Relaxed structures from a DFT study of the reaction C5H7O2* + H* → Hacac at a full inhibitor layer of acetylacetone (enol) (bound by Hacac + OH* → C5H7O2* + H2O; 3.3 per nm²) on amorphous HfO2 with 6.7 OH per nm²

They can include metastable forms and reference structures, such as a clean host or a free molecule. Learned potentials proposed many of the starting structures, and made any amorphous part.

A slab (C15H30Hf28O65), relaxed in r2SCAN+rVV10 with the first 49 atoms held:
138
Lattice="11.0452 0 0 -0.3012 10.8186 0 0 0 32.5" pbc="T T F"
H 3.936 6.808 6
O 4.147 7.473 6.655
H 0.503 1.544 7.021
H 2.618 3.776 7.005
O 1.034 0.885 7.479
O 1.971 3.436 7.627
H 6.892 8.544 7.691
O 1.544 9.102 7.869
O 9.528 8.735 8.066
Hf 3.057 7.979 8.209
H 4.377 10.627 8.22
O 2.018 6.307 8.3
O 4.565 9.685 8.312
O 6.901 8.257 8.61
Hf -0.088 9.996 8.559
O 10.165 4.413 8.75
Hf 2.333 1.742 8.914
O 4.261 1.958 8.916
Hf 1.026 4.792 8.981
H 6.879 6.044 8.958
O 9.872 0.572 9.287
O 6.962 5.309 9.578
O 7.571 2.533 9.751
Hf 8.725 8.243 9.782
O 1.72 0.124 9.932
Hf 5.617 9.168 10.042
O 1.548 3.061 10.13
Hf 8.717 4.309 10.109
O 3.958 7.954 10.117
Hf 5.618 2.347 10.356
O 9.403 6.454 10.389
O 10.53 9.066 10.431
O 5.564 0.263 10.567
Hf 8.797 1.012 10.78
O 7.66 9.826 10.836
O 0.983 5.385 10.872
O 5.046 4.194 10.951
O 6.887 7.56 10.973
O 9.74 2.813 11.216
Hf 6.206 5.764 11.69
O 1.466 8.172 11.661
Hf 0.733 10.249 11.7
Hf -0.152 6.857 11.828
Hf 0.517 3.438 11.92
O 7.726 4.499 11.956
O 4.279 2.079 12.061
O 6.846 1.814 12.203
Hf 3.387 7.977 12.179
O 5.192 9.052 12.168
O 9.976 0.206 12.253
O 4.172 6.154 12.344
O 1.023 1.491 12.387
O 10.294 5.035 12.596
O 2.792 10.19 12.601
Hf 5.167 0.332 12.7
Hf 4.009 3.988 12.751
O 9.387 8.104 12.793
Hf 7.332 8.688 12.813
O 2.023 4.12 13.165
O 6.778 6.859 13.498
Hf 7.414 3.218 13.579
O 5.769 4.363 13.56
O 0.389 9.877 13.686
O 6.614 10.449 13.657
O 0.41 6.857 13.913
Hf 10.753 1.061 14.003
O -0.042 3.121 14.243
O 3.018 8.072 14.241
O 8.813 1.756 14.316
O 3.82 2.784 14.431
Hf 10.278 5.119 14.58
Hf 2.179 10.055 14.634
O 8.298 4.753 14.729
Hf 10.087 8.578 14.719
O 4.281 0.176 14.772
O 7.908 8.677 14.885
O 6.47 1.979 15.015
O 1.571 1.135 15.135
Hf 1.935 3.318 15.112
H 5.028 6.197 15.174
Hf 7.868 0.28 15.3
O 3.234 5.215 15.299
O 9.563 10.498 15.324
Hf 1.891 6.82 15.388
Hf 7.491 6.613 15.465
O 9.569 6.804 15.602
O 1.014 8.669 15.845
Hf 4.705 1.877 15.884
O 0.808 4.987 15.85
O 5.508 6.186 16.021
O 6.094 0.059 16.713
O 3.141 3.006 16.823
H 6.462 3.843 17.01
O 5.561 3.468 17.093
Hf 4.031 4.905 17.136
O 7.66 5.169 17.168
O 2.858 6.792 17.259
O 7.797 7.859 17.328
O 8.504 0.876 17.399
H 4.406 8.797 17.665
H 9.574 9.573 17.905
H 3.551 10.311 17.948
C 5.69 10.451 17.934
H 2.611 7.235 18.073
C 8.36 5.204 18.226
C 8.73 7.612 18.154
H 8.991 3.189 18.272
C 4.425 9.723 18.254
C 8.163 0.547 18.566
C 9.608 8.743 18.609
O 5.212 5.833 18.724
C 8.996 6.349 18.687
H 10.639 8.396 18.697
C 8.514 3.907 18.943
O 2.825 4.624 18.906
C 6.671 10.67 18.875
H 7.52 3.514 19.177
H 10.063 1.166 19.345
H 4.334 9.484 19.312
H 9.719 6.265 19.488
H 9.292 9.091 19.595
C 9.069 0.915 19.71
H 6.381 7.9 19.698
C 4.878 6.408 19.799
H 9.1 4.005 19.856
H 6.506 10.345 19.894
C 2.687 5.317 19.96
H 0.583 5.105 20.083
H 8.656 1.774 20.238
H 9.126 0.103 20.433
C 3.617 6.264 20.406
C 5.936 7.248 20.451
C 1.443 5.042 20.753
H 6.738 6.593 20.802
H 1.48 4.013 21.12
H 3.421 6.791 21.329
H 5.553 7.829 21.289
H 1.317 5.721 21.593
